Relaxed crystal structures

Bi2InS4Cl (C2/m), relaxed in optB86b-vdW:
{"group": "C2/m", "cell": {"a": 12.4, "b": 3.922, "c": 8.424, "beta": 114.58}, "sites": [["Bi", "4i", 0.2023, 0, 0.7211], ["In", "2a", 0, 0, 0], ["S", "4i", 0.1616, 0, 0.3202], ["S", "4i", 0.3739, 0, 0.0558], ["Cl", "2d", 0, 0.5, 0.5]]}

BiSCl (Pnma), relaxed in optB86b-vdW:
{"group": "Pnma", "cell": {"a": 7.804, "b": 3.993, "c": 9.887}, "sites": [["Bi", "4c", 0.1423, 0.25, 0.1343], ["S", "4c", 0.821, 0.25, 0.0508], ["Cl", "4c", 0.5177, 0.25, 0.8108]]}

BiSCl (Pnma), relaxed in optB86b-vdW:
{"group": "Pnma", "cell": {"a": 14.104, "b": 4.134, "c": 5.508}, "sites": [["Bi", "4c", 0.0972, 0.25, 0.2039], ["S", "4c", 0.0316, 0.25, 0.7441], ["Cl", "4c", 0.2847, 0.25, 0.5171]]}

BiSCl (P21/m), relaxed in optB86b-vdW:
{"group": "P2_1/m", "cell": {"a": 7.134, "b": 4.038, "c": 5.892, "beta": 90.63}, "sites": [["Bi", "2e", 0.2278, 0.25, 0.0184], ["S", "2e", 0.9296, 0.25, 0.7363], ["Cl", "2e", 0.5976, 0.25, 0.271]]}

InCl (Fm-3m), relaxed in optB86b-vdW:
{"group": "Fm-3m", "cell": {"a": 6.347}, "sites": [["In", "4a", 0, 0, 0], ["Cl", "4b", 0.5, 0.5, 0.5]]}

BiInS2Cl2 (P21/m), relaxed in optB86b-vdW:
{"group": "P2_1/m", "cell": {"a": 9.653, "b": 3.974, "c": 8.177, "beta": 103.47}, "sites": [["Bi", "2e", 0.1853, 0.25, 1.0453], ["S", "2e", 0.9331, 0.25, 0.8156], ["In", "2e", 0.5875, 0.25, 0.374], ["S", "2e", 0.3328, 0.25, 0.425], ["Cl", "2e", 0.5218, 0.25, 0.8463], ["Cl", "2e", 0.7998, 0.25, 0.2427]]}

BiSCl (Pnma), relaxed in optB86b-vdW:
{"group": "Pnma", "cell": {"a": 10.607, "b": 4.074, "c": 7.444}, "sites": [["Bi", "4c", 0.1486, 0.25, 0.1011], ["S", "4c", 0.895, 0.25, 0.1354], ["Cl", "4c", 0.884, 0.25, 0.6216]]}

BiSCl (Pnma), relaxed in optB86b-vdW:
{"group": "Pnma", "cell": {"a": 6.388, "b": 3.911, "c": 13.162}, "sites": [["Bi", "4c", 1.0178, 0.25, 0.1281], ["S", "4c", 0.7653, 0.25, 0.9689], ["Cl", "4c", 0.2986, 0.25, 0.8064]]}

BiCl3 (Cmcm), relaxed in optB86b-vdW:
{"group": "Cmcm", "cell": {"a": 3.947, "b": 11.964, "c": 8.546}, "sites": [["Bi", "4c", 0, 0.2369, 0.25], ["Cl", "4c", 0, 0.579, 0.25], ["Cl", "8f", 0, 0.144, 0.5636]]}

BiCl3 (P63/m), relaxed in optB86b-vdW:
{"group": "P6_3/m", "cell": {"a": 7.495, "c": 4.125}, "sites": [["Bi", "2c", "1/3", "2/3", 0.25], ["Cl", "6h", 0.3846, 0.2947, 0.25]]}

BiSCl (Pnma), relaxed in r2SCAN:
{"group": "Pnma", "cell": {"a": 10.87, "b": 4.092, "c": 7.561}, "sites": [["Bi", "4c", 0.1429, 0.25, 0.096], ["S", "4c", 0.9, 0.25, 0.1344], ["Cl", "4c", 0.8752, 0.25, 0.6313]]}

BiSCl (Pnma), relaxed in r2SCAN:
{"group": "Pnma", "cell": {"a": 7.827, "b": 4.002, "c": 10.383}, "sites": [["Bi", "4c", 0.1301, 0.25, 0.1319], ["S", "4c", 0.8188, 0.25, 0.0416], ["Cl", "4c", 0.5267, 0.25, 0.7969]]}
